Relaxed surfaces of Lu2Ti2O5Se2 (I4/mmm)

Miller indices refer to the conventional cell with roughly a = 3.7 Å, c = 24.2 Å. A slab's termination, or an adsorbate's site, needn't be the most stable one. Unless it was free, the lattice is the bulk crystal's, which may come from another functional.

A (001) slab (2 Lu, 5 O, 2 Se and 2 Ti atoms), relaxed in r2SCAN:
11
Lattice="3.7494 0 0 0 3.7494 0 0 0 24.9068" pbc="T T F"
Se 0 0 7.567
Lu 1.875 1.875 8.717
O 1.875 0 10.175
O 0 1.875 10.175
Ti 0 0 10.651
O 0 0 12.453
Ti 0 0 14.256
O 1.875 0 14.732
O 0 1.875 14.732
Lu 1.875 1.875 16.19
Se 0 0 17.34

A (001) slab (4 Lu, 10 O, 4 Se and 4 Ti atoms), relaxed in r2SCAN with the first 12 atoms held:
22
Lattice="3.7494 0 0 0 3.7494 0 0 0 36.9635" pbc="T T F"
O 0 0 12.453
Ti 0 0 14.245
O 1.875 0 14.715
O 0 1.875 14.715
Lu 1.875 1.875 16.197
Se 0 0 17.287
Se 1.875 1.875 19.677
Lu 0 0 20.766
O 1.875 0 22.248
O 0 1.875 22.248
Ti 1.875 1.875 22.718
O 1.875 1.875 24.51
Se 0 0 7.567
Lu 1.875 1.875 8.717
O 1.875 0 10.175
O 0 1.875 10.175
Ti 0 0 10.651
Ti 1.875 1.875 26.313
O 1.875 0 26.789
O 0 1.875 26.789
Lu 0 0 28.247
Se 1.875 1.875 29.396
